Relaxed structures from a DFT study of a Si dangling bond (backed by three Si) near the interface of HfO2/SiO2 on Si(001)

They can include metastable forms and reference structures, such as a clean host or a free molecule. Learned potentials proposed many of the starting structures, and made any amorphous part.

A reaction's end (H5Hf33O130Si122, net moment 1 μB), relaxed in r2SCAN:
290
Lattice="10.8885 0 0 0 10.8885 0 1.0762 -0.3654 37.9438" pbc="T T T"
O 2.881 2.738 0.101
O 8.332 8.127 0.158
Si 9.488 9.266 0.235
Si 4.052 3.867 0.253
Si 1.627 1.746 0.416
Si 2.044 7.071 0.367
Si 4.137 9.428 0.424
Si 9.783 4.204 0.471
Si 7.207 7.007 0.495
Si 7.274 1.53 0.55
Si 0.269 8.164 1.527
Si 2.851 0.078 1.621
Si 5.658 2.772 1.628
Si 8.502 -0.013 1.7
Si 3.067 5.477 1.705
Si 5.66 8.231 1.749
Si 0.182 2.837 1.845
Si 8.361 5.462 1.794
Si 4.272 1.407 2.997
Si 9.808 6.855 3.025
Si 1.549 9.552 2.987
Si 9.781 1.362 3.116
Si 6.991 4.088 3.082
Si 1.632 4.181 3.098
Si 4.374 6.823 3.116
Si 7.071 9.571 3.072
Si 0.261 0.004 4.44
Si 5.658 0.052 4.376
Si 8.375 2.727 4.421
Si 2.964 2.763 4.417
Si 0.248 5.517 4.433
Si 2.936 8.208 4.376
Si 8.434 8.194 4.412
Si 5.703 5.466 4.479
Si 1.613 1.391 5.784
Si 7.009 1.388 5.774
Si 4.309 4.113 5.797
Si 9.761 4.112 5.762
Si 7.082 6.834 5.801
Si 1.597 6.871 5.781
Si 4.311 9.562 5.753
Si 9.769 9.554 5.791
Si 2.968 0.034 7.149
Si 8.387 0.03 7.116
Si 0.23 2.748 7.131
Si 5.673 2.754 7.14
Si 2.948 5.497 7.125
Si 5.684 8.201 7.126
Si 8.419 5.46 7.163
Si 0.234 8.196 7.154
Si 4.335 1.4 8.512
Si 9.737 1.388 8.485
Si 1.591 4.136 8.479
Si 7.03 4.099 8.507
Si 4.319 6.832 8.496
Si 9.769 6.834 8.525
Si 1.597 9.55 8.503
Si 7.051 9.563 8.493
Si 11.079 0 9.832
Si 2.977 2.803 9.832
Si 5.713 0.041 9.86
Si 8.37 2.726 9.866
Si 5.673 5.465 9.864
Si 11.124 5.466 9.874
Si 2.973 8.2 9.862
Si 8.389 8.196 9.873
Si 1.585 1.401 11.076
Si 9.71 4.109 11.197
Si 1.605 6.837 11.22
Si 7.012 6.836 11.226
Si 4.376 9.557 11.201
Si 7.043 1.372 11.29
Si 4.338 4.122 11.274
Si 9.726 9.554 11.269
Si 2.988 0.105 12.408
Si 11.082 2.676 12.436
Si 2.983 5.529 12.609
Si 8.362 5.481 12.581
Si 5.7 8.2 12.636
Si 11.128 8.189 12.584
Si 8.346 -0.025 12.701
Si 5.694 2.743 12.663
Si 1.547 4.057 13.72
Si 1.687 9.624 13.75
Si 4.297 1.328 13.943
Si 9.803 1.342 13.929
Si 9.752 6.832 13.945
Si 7.032 4.137 14.032
Si 4.271 6.935 14.051
Si 7.018 9.498 14.165
Si 2.636 2.53 15.076
Si 10.955 5.196 15.086
Si 0.572 0.196 15.169
Si 8.744 2.982 15.195
Si 3.292 8.786 15.23
Si 5.863 5.778 15.317
Si 5.109 10.415 15.253
Si 8.252 7.86 15.47
O 1.581 1.401 15.621
O 9.861 4.095 15.69
O 7.072 6.777 15.776
H 0.857 5.821 16.169
O 3.059 3.348 16.416
O 8.185 2.2 16.518
O 11.205 10.254 16.566
H 5.383 -0.042 16.654
O 5.117 5.419 16.722
O 2.495 8.658 16.693
O 8.917 8.117 16.96
Si 1.289 9.369 17.54
O 6.47 3.554 17.893
Si 7.857 2.727 18.013
Si 2.589 3.398 17.963
O 10.03 5.927 17.99
O 1.064 3.99 18.085
Si 5.312 4.659 18.126
Si 9.79 7.517 18.2
O 11.229 8.256 18.235
O 9.218 3.486 18.51
O 2.679 1.913 18.574
O 3.824 4.228 18.643
Si 10.497 4.509 18.65
O 1.969 10.273 18.697
O 7.448 1.511 18.971
O 5.948 5.582 19.296
Si 2.067 0.775 19.527
O 9.004 7.75 19.631
O 0.564 1.291 19.89
O 6.663 10.08 19.984
O 10.718 4.762 20.222
Si 7.529 0.554 20.257
O 9.125 0.266 20.442
Si 6.38 5.195 20.811
O 2.93 0.595 20.876
Si 10.388 1.044 21.055
O 7.823 4.537 21.087
Si 9.19 8 21.227
Hf 5.991 8.809 21.312
O 5.274 4.163 21.438
O 6.374 6.668 21.514
O 7.07 1.219 21.648
O 10.357 8.964 21.592
O 3.244 5.764 21.664
Hf 9.712 4.475 21.829
O 10.027 2.427 21.9
O 4.14 8.238 21.884
O 9.314 6.589 22.081
O 7.848 8.579 22.055
O 2.839 3.15 22.17
Si 3.878 4.372 22.194
O 1.541 7.704 22.15
O 11.044 0.291 22.335
Si 3.004 7.191 22.37
O 5.385 10.284 22.576
Hf 3.138 1.042 22.79
O 11.284 4.822 23.148
Hf 0.685 9.241 23.126
Hf 7.573 6.643 23.334
O 2.577 9.962 23.288
Hf 6.568 0.857 23.535
O 4.892 1.965 23.583
O 1.581 1.821 23.74
O 6.46 5.015 23.821
O 3.83 4.607 23.852
Hf 10.426 1.547 23.957
O 8.399 1.988 24.006
O 8.851 4.871 23.951
O 3.336 7.213 24.046
O 5.87 7.622 24.043
Hf 4.429 9.199 24.125
Hf 1.836 3.835 24.177
Hf 10.419 6.037 24.736
O 11.452 7.832 24.66
O 10.623 10.607 24.731
O 8.719 7.455 24.792
O 6.211 10.153 24.889
Hf 7.493 3.611 25.012
Hf 5.029 5.93 24.985
O 3.706 0.342 25.057
O 10.986 3.079 25.26
O 6.57 1.676 25.545
O 1.369 5.484 25.469
Hf 4.53 2.204 25.722
O 2.705 3.015 25.902
O 5.577 4.016 25.929
Hf 2.146 7.32 26.01
O 3.704 8.777 26.029
O 6.687 6.276 26.326
O 3.747 6.025 26.508
O 8.593 9.768 26.524
O 9.781 5.995 26.612
Hf 6.811 -0.243 26.753
O 1.442 0.779 26.848
Hf 8.287 7.585 26.787
Hf 10.511 10.424 26.786
O 7.983 3.757 26.904
O 1.267 9.121 26.867
Hf 3.008 10.478 26.902
O 9.909 1.454 27.031
Hf 0.923 2.716 27.158
O 4.675 0.894 27.351
O 6.478 8.821 27.552
Hf 6.494 4.914 27.89
O 9.958 7.94 28.027
O 1.931 6.904 28.069
O 7.248 1.134 28.189
O 10.371 3.913 28.211
O 2.222 3.788 28.322
Hf 8.859 2.491 28.378
O 4.888 3.669 28.45
Hf 3.362 5.466 28.493
O 8.012 6.162 28.549
Hf 9.942 5.852 28.753
O 5.205 6.389 28.844
O 2.758 9.722 28.862
O 10.605 10.331 28.869
Hf 11.709 8.51 28.976
Hf 5.575 1.876 29.203
O 0.9 1.868 29.347
O 7.283 3.472 29.401
Hf 5.736 8.329 29.376
O 5.388 10.495 29.66
O 3.702 1.514 29.894
O 11.056 6.931 30.115
Hf 2.326 2.973 30.209
O 9.256 1.873 30.269
O 2.874 5.113 30.379
O 7.349 8.163 30.35
Hf 3.582 10.371 30.519
Hf 10.879 0.487 30.581
O 9.523 4.647 30.78
O 4.384 8.478 30.881
O 0.909 9.361 30.881
O 5.83 2.502 31.232
Hf 7.905 3.25 31.389
O 1.919 0.864 31.606
O 1.036 3.68 31.682
Si 7.69 8.4 31.912
Si 10.556 4.489 32.005
O 3.486 3.388 32.061
O 7.056 4.93 32.08
Hf 11.148 7.861 32.132
O 9.156 7.858 32.183
O 7.434 9.96 32.229
O 9.859 0.085 32.268
O 2.38 7.211 32.25
Si 4.81 2.602 32.506
Hf 2.495 5.187 32.465
O 7.792 1.711 32.62
O 11.217 5.813 32.643
O 3.188 9.844 32.691
O 6.494 7.596 32.76
Si 8.373 0.237 32.881
O 4.234 1.123 32.882
O 4.713 5.953 32.941
Hf 4.044 7.959 32.942
Si 2.721 0.48 32.994
O 9.747 3.584 33.123
Si 6.362 5.942 33.098
O 5.417 3.325 33.835
O 11.188 8.697 33.926
O 1.901 0.784 34.317
O 2.446 5.211 34.426
O 8.187 0.01 34.492
O 7.171 5.83 34.513
Si 9.942 3.389 34.784
O 3.41 7.647 34.801
O 11.476 2.868 35.138
O 9.269 7.418 35.239
O 8.773 2.409 35.294
O 3.457 2.553 35.324
Si 5.085 2.801 35.359
O 9.573 4.846 35.372
Si 2.46 6.472 35.437
Si 10.755 8.115 35.359
Si 7.742 1.165 35.528
O 6.145 1.553 35.486
Si 1.937 1.946 35.461
Si 8.457 6.039 35.498
O 11.835 6.973 35.744
O 5.447 3.81 36.591
O 10.812 9.221 36.581
O 1.877 1.245 36.922
O 2.943 5.931 36.889
O 7.993 0.58 37.009
O 7.82 6.025 36.994
H 5.85 9.622 37.148
H 10.108 2.983 37.464
H 11.767 4.732 37.65
O 4.13 7.923 37.906

A reaction's end (H5Hf33O130Si122, net moment 1 μB), relaxed in HSE06:
290
Lattice="10.8885 0 0 0 10.8885 0 1.0762 -0.3654 37.9438" pbc="T T T"
O 2.855 2.71 0.164
O 8.324 8.093 0.219
Si 4.032 3.831 0.299
Si 9.469 9.242 0.272
Si 1.609 1.698 0.432
Si 2.037 7.063 0.367
Si 7.191 6.969 0.505
Si 4.127 9.404 0.453
Si 7.458 1.724 0.602
Si 9.088 3.478 0.666
Si 0.256 8.128 1.542
Si 2.829 0.04 1.649
Si 5.65 2.752 1.675
Si 3.027 5.452 1.712
Si 8.479 10.862 1.728
Si 0.092 2.752 1.824
Si 8.285 5.352 1.791
Si 5.636 8.184 1.766
Si 4.259 1.365 3.005
Si 9.78 6.767 2.982
Si 1.521 9.512 3.008
Si 1.547 4.148 3.053
Si 4.335 6.786 3.132
Si 7.035 9.548 3.07
Si 9.774 1.285 3.177
Si 6.913 4.079 3.161
Si 5.627 0.012 4.393
Si 2.908 2.731 4.377
Si 8.344 2.69 4.429
Si 0.204 5.471 4.432
Si 8.404 8.136 4.369
Si 2.906 8.173 4.387
Si 5.632 5.449 4.536
Si 0.245 10.823 4.487
Si 1.593 1.358 5.784
Si 6.98 1.351 5.78
Si 4.236 4.068 5.801
Si 9.725 4.073 5.766
Si 1.559 6.828 5.775
Si 7.051 6.814 5.801
Si 4.279 9.525 5.763
Si 9.728 9.48 5.789
Si 8.356 -0.02 7.106
Si 0.204 2.713 7.125
Si 5.628 2.716 7.129
Si 2.899 5.459 7.131
Si 5.657 8.174 7.131
Si 2.943 0.005 7.151
Si 8.387 5.43 7.156
Si 11.088 8.145 7.155
Si 9.708 1.346 8.467
Si 4.306 1.366 8.514
Si 1.551 4.101 8.483
Si 6.99 4.067 8.488
Si 4.286 6.796 8.483
Si 9.737 6.793 8.527
Si 1.564 9.515 8.489
Si 7.021 9.532 8.495
Si 11.05 -0.034 9.816
Si 8.339 2.692 9.84
Si 2.947 2.773 9.825
Si 5.641 5.433 9.848
Si 2.945 8.17 9.846
Si 5.687 0.012 9.857
Si 11.091 5.43 9.874
Si 8.361 8.164 9.865
Si 1.555 1.367 11.058
Si 9.675 4.072 11.181
Si 1.579 6.81 11.204
Si 6.98 6.804 11.207
Si 4.348 9.525 11.187
Si 7.019 1.346 11.275
Si 4.309 4.094 11.259
Si 9.7 9.525 11.252
Si 2.962 0.077 12.387
Si 11.053 2.643 12.414
Si 5.669 2.719 12.642
Si 2.961 5.508 12.589
Si 8.332 5.452 12.557
Si 5.675 8.171 12.617
Si 11.104 8.164 12.562
Si 8.323 -0.051 12.68
Si 1.523 4.032 13.686
Si 1.664 9.598 13.729
Si 4.272 1.303 13.915
Si 9.778 1.314 13.91
Si 9.724 6.808 13.912
Si 7.005 4.114 14.008
Si 4.25 6.911 14.035
Si 6.998 9.468 14.137
Si 2.616 2.513 15.046
Si 10.927 5.171 15.044
Si 0.555 0.179 15.143
Si 8.718 2.96 15.165
Si 3.276 8.769 15.201
Si 5.091 10.39 15.215
Si 5.85 5.76 15.297
Si 8.238 7.839 15.447
O 1.559 1.388 15.579
O 9.833 4.076 15.642
O 7.058 6.759 15.746
H 0.823 5.792 16.133
O 3.034 3.33 16.386
O 8.166 2.193 16.497
O 11.204 10.25 16.547
H 5.368 -0.072 16.616
O 5.119 5.401 16.707
O 2.495 8.661 16.672
O 8.908 8.096 16.933
Si 1.289 9.369 17.518
Si 2.577 3.39 17.934
O 6.467 3.545 17.887
Si 7.857 2.724 17.992
O 10.036 5.929 17.98
O 1.061 3.995 18.067
Si 5.308 4.646 18.111
Si 9.79 7.517 18.177
O 11.227 8.256 18.203
O 2.656 1.909 18.549
O 9.215 3.492 18.472
O 3.819 4.21 18.61
Si 10.494 4.508 18.631
O 1.963 10.27 18.681
O 7.463 1.511 18.957
O 5.936 5.567 19.286
Si 2.057 0.772 19.507
O 9.022 7.763 19.614
O 11.443 1.277 19.881
O 6.66 10.091 19.97
Si 7.528 0.561 20.245
O 10.703 4.745 20.203
O 9.12 0.27 20.446
Si 6.372 5.2 20.803
O 2.924 0.613 20.855
Si 10.384 1.045 21.05
O 7.813 4.549 21.09
Si 9.196 8.001 21.211
Hf 5.992 8.813 21.292
O 5.268 4.178 21.44
O 6.365 6.674 21.497
O 7.065 1.227 21.632
O 10.353 8.961 21.608
O 3.243 5.785 21.671
Hf 9.707 4.481 21.819
O 10.029 2.43 21.891
O 4.147 8.253 21.88
O 7.848 8.57 22.027
O 9.312 6.59 22.06
O 2.841 3.175 22.174
Si 3.878 4.394 22.198
O 1.553 7.728 22.151
O 11.039 0.297 22.332
Si 3.013 7.214 22.372
O 5.413 10.277 22.573
Hf 3.128 1.061 22.768
O 11.27 4.825 23.146
Hf 0.694 9.258 23.125
Hf 7.572 6.653 23.317
O 2.59 9.985 23.277
Hf 6.572 0.871 23.52
O 4.883 1.958 23.568
O 1.579 1.843 23.72
O 6.464 5.032 23.827
Hf 10.431 1.567 23.946
O 3.834 4.625 23.852
O 8.848 4.888 23.942
O 8.401 2.007 24
O 3.345 7.236 24.044
O 5.876 7.629 24.042
Hf 4.439 9.218 24.122
Hf 1.836 3.853 24.176
Hf 10.419 6.055 24.725
O 11.455 7.852 24.658
O 10.636 10.637 24.732
O 8.72 7.459 24.778
O 6.215 10.178 24.89
Hf 7.494 3.631 25.015
Hf 5.038 5.942 24.991
O 3.707 0.354 25.065
O 10.999 3.086 25.259
O 6.568 1.701 25.522
O 1.369 5.508 25.452
Hf 4.53 2.212 25.702
O 2.707 3.029 25.892
O 5.579 4.031 25.933
Hf 2.151 7.339 26.008
O 3.704 8.797 26.022
O 6.693 6.293 26.333
O 3.748 6.049 26.507
O 8.607 9.788 26.517
O 9.783 6.019 26.604
Hf 6.826 -0.219 26.748
Hf 8.298 7.602 26.778
Hf 10.526 10.451 26.787
O 1.455 0.796 26.86
O 7.98 3.776 26.91
O 1.278 9.143 26.869
Hf 3.018 10.493 26.908
O 9.927 1.478 27.044
Hf 0.933 2.733 27.162
O 4.686 0.925 27.344
O 6.502 8.851 27.557
Hf 6.508 4.941 27.901
O 9.973 7.953 28.017
O 1.936 6.921 28.063
O 7.254 1.164 28.177
O 10.379 3.937 28.209
O 2.237 3.807 28.321
Hf 8.867 2.517 28.379
O 4.906 3.709 28.477
Hf 3.377 5.489 28.491
O 8.026 6.192 28.55
Hf 9.958 5.883 28.742
O 5.214 6.426 28.845
O 2.772 9.738 28.869
O 10.621 10.347 28.866
Hf 0.832 8.532 28.973
Hf 5.59 1.9 29.205
O 0.915 1.894 29.362
O 7.296 3.487 29.412
Hf 5.767 8.365 29.386
O 5.398 10.519 29.648
O 3.722 1.536 29.896
O 11.062 6.957 30.11
Hf 2.349 2.998 30.209
O 9.258 1.879 30.263
O 2.883 5.132 30.372
O 7.377 8.246 30.372
Hf 3.598 10.398 30.521
Hf 10.889 0.505 30.58
O 9.55 4.639 30.81
O 4.417 8.517 30.89
O 0.911 9.379 30.879
O 5.86 2.496 31.251
Hf 7.929 3.258 31.397
O 1.941 0.872 31.6
O 1.079 3.703 31.693
Si 7.724 8.436 31.935
O 3.531 3.42 32.05
Si 10.597 4.502 32.022
O 7.075 4.935 32.091
Hf 11.172 7.883 32.14
O 9.183 7.873 32.185
O 9.89 0.116 32.279
O 2.415 7.24 32.259
O 7.477 9.98 32.318
Si 4.833 2.614 32.517
Hf 2.535 5.215 32.458
O 7.841 1.737 32.647
O 11.26 5.837 32.629
O 3.207 9.867 32.695
O 6.527 7.612 32.757
Si 8.424 0.27 32.932
O 4.238 1.143 32.884
O 4.75 5.982 32.941
Hf 4.082 7.986 32.943
Si 2.731 0.498 32.994
Si 6.397 5.963 33.098
O 9.827 3.609 33.163
O 5.426 3.313 33.864
O 11.182 8.737 33.931
O 1.899 0.819 34.303
O 2.484 5.243 34.417
O 7.213 5.854 34.506
O 8.27 0.073 34.552
Si 10.001 3.435 34.819
O 3.47 7.67 34.806
O 11.515 2.893 35.217
O 8.806 2.488 35.307
O 9.295 7.442 35.258
O 3.489 2.521 35.359
Si 5.113 2.782 35.39
O 9.624 4.894 35.39
Si 2.509 6.502 35.424
Si 10.774 8.147 35.364
O 6.205 1.563 35.517
Si 1.963 1.937 35.487
Si 8.486 6.063 35.505
Si 7.813 1.231 35.58
O 11.888 7.027 35.706
O 5.442 3.774 36.642
O 10.804 9.206 36.623
O 1.908 1.184 36.918
O 2.949 5.941 36.88
O 7.822 6.036 36.983
O 8.118 0.749 37.081
H 5.857 9.622 37.197
H 11.405 5.644 37.299
H 11.336 5.205 37.898
O 4.119 7.916 37.915

A reaction's end (H5Hf33O130Si122, net moment 1 μB), relaxed in HSE06:
290
Lattice="10.8885 0 0 0 10.8885 0 1.0762 -0.3654 37.9438" pbc="T T T"
O 2.924 2.665 0.116
O 8.33 8.103 0.218
Si 4.049 3.836 0.282
Si 9.473 9.255 0.263
Si 1.621 1.734 0.409
Si 2.013 7.035 0.381
Si 4.101 9.394 0.438
Si 7.196 6.978 0.5
Si 7.424 1.727 0.573
Si 9.022 3.516 0.594
H 0.318 4.209 0.837
Si 0.249 8.133 1.542
Si 2.814 0.049 1.634
Si 8.501 0.015 1.707
Si 5.65 2.762 1.684
Si 3.041 5.444 1.722
Si 0.178 2.923 1.753
Si 8.284 5.369 1.798
Si 5.644 8.209 1.752
Si 4.261 1.361 3.004
Si 9.799 6.764 2.983
Si 1.521 9.524 3.003
Si 9.796 1.363 3.135
Si 1.639 4.145 3.14
Si 4.352 6.804 3.12
Si 7.064 9.566 3.054
Si 6.912 4.099 3.167
Si 5.649 0.017 4.383
Si 2.964 2.718 4.436
Si 8.359 2.72 4.426
Si 0.236 5.481 4.442
Si 8.426 8.147 4.362
Si 2.918 8.188 4.379
Si 0.253 -0.015 4.457
Si 5.644 5.472 4.538
Si 1.608 1.36 5.801
Si 7 1.363 5.77
Si 4.277 4.084 5.827
Si 9.748 4.089 5.771
Si 1.579 6.848 5.781
Si 7.071 6.831 5.801
Si 4.298 9.535 5.757
Si 9.747 9.512 5.77
Si 8.373 -0.005 7.101
Si 0.22 2.725 7.131
Si 5.666 2.729 7.141
Si 2.917 5.474 7.136
Si 0.218 8.174 7.147
Si 5.673 8.186 7.13
Si 2.963 0.007 7.156
Si 8.407 5.447 7.157
Si 4.327 1.379 8.512
Si 9.724 1.356 8.47
Si 1.569 4.114 8.486
Si 7.02 4.082 8.499
Si 4.305 6.808 8.488
Si 9.757 6.816 8.521
Si 1.584 9.525 8.496
Si 7.037 9.547 8.492
Si 11.068 -0.023 9.819
Si 8.361 2.703 9.849
Si 2.966 2.784 9.825
Si 5.704 0.024 9.857
Si 5.66 5.444 9.852
Si 11.107 5.447 9.872
Si 2.963 8.178 9.852
Si 8.377 8.178 9.864
Si 1.572 1.38 11.06
Si 9.696 4.087 11.185
Si 1.595 6.819 11.208
Si 6.998 6.817 11.208
Si 4.365 9.537 11.189
Si 7.035 1.357 11.278
Si 4.326 4.104 11.261
Si 9.716 9.536 11.254
Si 2.978 0.088 12.389
Si 11.071 2.656 12.418
Si 5.684 2.728 12.645
Si 2.976 5.516 12.592
Si 8.348 5.463 12.559
Si 5.691 8.181 12.619
Si 11.118 8.172 12.564
Si 8.338 -0.042 12.682
Si 1.539 4.042 13.693
Si 1.678 9.607 13.729
Si 4.287 1.312 13.919
Si 9.792 1.324 13.91
Si 9.738 6.816 13.917
Si 7.02 4.124 14.009
Si 4.264 6.92 14.035
Si 7.012 9.478 14.14
Si 10.94 5.179 15.049
Si 0.567 0.184 15.143
Si 2.628 2.518 15.05
Si 8.73 2.968 15.168
Si 3.288 8.776 15.203
Si 5.104 10.398 15.218
Si 5.861 5.766 15.299
Si 8.248 7.846 15.45
O 1.572 1.391 15.581
O 9.845 4.083 15.646
O 7.068 6.766 15.748
H 0.835 5.8 16.139
O 3.042 3.334 16.392
O 8.175 2.198 16.498
O 11.212 10.252 16.544
H 5.381 -0.064 16.619
O 5.127 5.405 16.706
O 2.504 8.664 16.671
O 8.917 8.102 16.936
Si 1.296 9.372 17.517
Si 2.581 3.394 17.94
O 6.47 3.545 17.885
Si 7.861 2.725 17.993
O 10.042 5.932 17.982
O 1.065 3.999 18.071
Si 5.314 4.648 18.11
Si 9.797 7.52 18.18
O 11.234 8.259 18.203
O 9.218 3.495 18.474
O 2.659 1.914 18.556
O 3.824 4.216 18.612
Si 10.497 4.511 18.634
O 1.97 10.274 18.678
O 7.466 1.512 18.958
O 5.941 5.567 19.286
Si 2.059 0.773 19.51
O 9.026 7.765 19.615
O 11.443 1.273 19.881
O 6.658 10.09 19.97
Si 7.526 0.559 20.247
O 10.704 4.746 20.207
O 9.119 0.268 20.447
Si 6.371 5.197 20.804
O 2.924 0.61 20.857
Si 10.384 1.042 21.051
O 7.81 4.545 21.091
Si 9.193 7.999 21.214
Hf 5.988 8.811 21.293
O 5.263 4.177 21.438
O 6.362 6.672 21.498
O 7.062 1.223 21.633
O 10.349 8.959 21.614
O 3.238 5.781 21.67
Hf 9.704 4.478 21.821
O 10.027 2.427 21.891
O 4.144 8.248 21.878
O 7.844 8.568 22.027
O 9.307 6.587 22.06
O 2.838 3.171 22.173
Si 3.874 4.391 22.197
O 1.549 7.725 22.151
O 11.039 0.294 22.332
Si 3.009 7.21 22.372
O 5.409 10.273 22.575
Hf 3.125 1.057 22.771
O 11.266 4.821 23.148
Hf 0.691 9.254 23.129
Hf 7.568 6.65 23.319
O 2.588 9.98 23.279
Hf 6.569 0.865 23.522
O 4.879 1.952 23.57
O 1.575 1.839 23.721
O 6.46 5.027 23.826
Hf 10.427 1.562 23.947
O 3.829 4.621 23.85
O 8.844 4.883 23.942
O 8.397 2.002 24
O 3.34 7.232 24.044
O 5.872 7.625 24.042
Hf 4.435 9.213 24.125
Hf 1.833 3.849 24.177
Hf 10.414 6.051 24.727
O 11.452 7.847 24.659
O 10.631 10.631 24.732
O 8.716 7.454 24.779
O 6.211 10.173 24.892
Hf 7.489 3.625 25.014
Hf 5.032 5.937 24.991
O 3.703 0.348 25.068
O 10.993 3.081 25.259
O 6.564 1.695 25.524
O 1.364 5.502 25.454
Hf 4.526 2.205 25.705
O 2.703 3.024 25.892
O 5.574 4.025 25.931
Hf 2.146 7.333 26.01
O 3.699 8.791 26.024
O 6.686 6.286 26.33
O 3.743 6.042 26.508
O 8.601 9.781 26.519
O 9.777 6.012 26.604
Hf 6.819 -0.229 26.752
Hf 8.292 7.594 26.78
Hf 10.52 10.444 26.788
O 1.449 0.789 26.858
O 7.975 3.769 26.91
O 1.272 9.136 26.872
Hf 3.011 10.486 26.911
O 9.92 1.471 27.045
Hf 0.926 2.725 27.16
O 4.681 0.916 27.347
O 6.496 8.841 27.561
Hf 6.5 4.933 27.897
O 9.966 7.946 28.02
O 1.931 6.915 28.065
O 7.249 1.155 28.18
O 10.375 3.928 28.203
O 2.23 3.798 28.32
Hf 8.862 2.512 28.381
O 4.898 3.697 28.47
Hf 3.368 5.481 28.492
O 8.017 6.185 28.544
Hf 9.948 5.872 28.745
O 5.206 6.413 28.845
O 2.764 9.73 28.873
O 10.613 10.34 28.867
Hf 0.823 8.524 28.975
Hf 5.583 1.894 29.202
O 0.909 1.882 29.361
O 7.288 3.48 29.41
Hf 5.755 8.35 29.389
O 5.393 10.503 29.65
O 3.717 1.524 29.898
O 11.055 6.948 30.111
Hf 2.343 2.985 30.205
O 9.255 1.879 30.267
O 2.879 5.12 30.375
O 7.364 8.218 30.373
Hf 3.597 10.383 30.524
Hf 10.882 0.496 30.581
O 9.535 4.65 30.772
O 4.406 8.5 30.897
O 0.895 9.369 30.882
O 5.845 2.505 31.244
Hf 7.918 3.253 31.399
O 1.934 0.86 31.604
O 1.057 3.695 31.674
Si 7.706 8.418 31.936
Si 10.576 4.499 31.986
O 3.505 3.403 32.058
O 7.067 4.933 32.096
Hf 11.154 7.872 32.139
O 9.166 7.861 32.192
O 9.872 0.105 32.276
O 2.394 7.225 32.259
O 7.458 9.965 32.304
Si 4.821 2.61 32.512
Hf 2.511 5.2 32.461
O 7.811 1.719 32.634
O 11.236 5.821 32.62
O 3.204 9.854 32.699
O 6.506 7.602 32.761
Si 8.402 0.256 32.919
O 4.239 1.133 32.878
O 4.729 5.969 32.948
Si 2.732 0.487 32.993
Hf 4.052 7.968 32.96
O 9.776 3.593 33.103
Si 6.376 5.953 33.102
O 5.419 3.32 33.851
O 11.18 8.709 33.936
O 1.913 0.795 34.312
O 2.444 5.225 34.42
O 8.244 0.061 34.539
O 7.178 5.853 34.518
Si 9.976 3.427 34.761
O 3.419 7.64 34.818
O 11.504 2.885 35.11
O 3.476 2.545 35.337
O 8.796 2.476 35.283
O 9.604 4.894 35.314
O 9.263 7.449 35.256
Si 5.102 2.797 35.378
Si 2.454 6.473 35.443
Si 10.754 8.13 35.369
O 6.184 1.57 35.5
Si 1.952 1.954 35.456
Si 8.471 6.059 35.489
Si 7.79 1.226 35.557
O 11.834 6.989 35.738
O 5.447 3.793 36.624
O 10.799 9.21 36.612
O 1.882 1.245 36.91
O 2.888 5.908 36.903
O 7.845 6.012 36.986
O 8.079 0.738 37.06
H 10.584 3.534 37.202
H 5.812 9.599 37.165
O 4.106 7.882 37.925
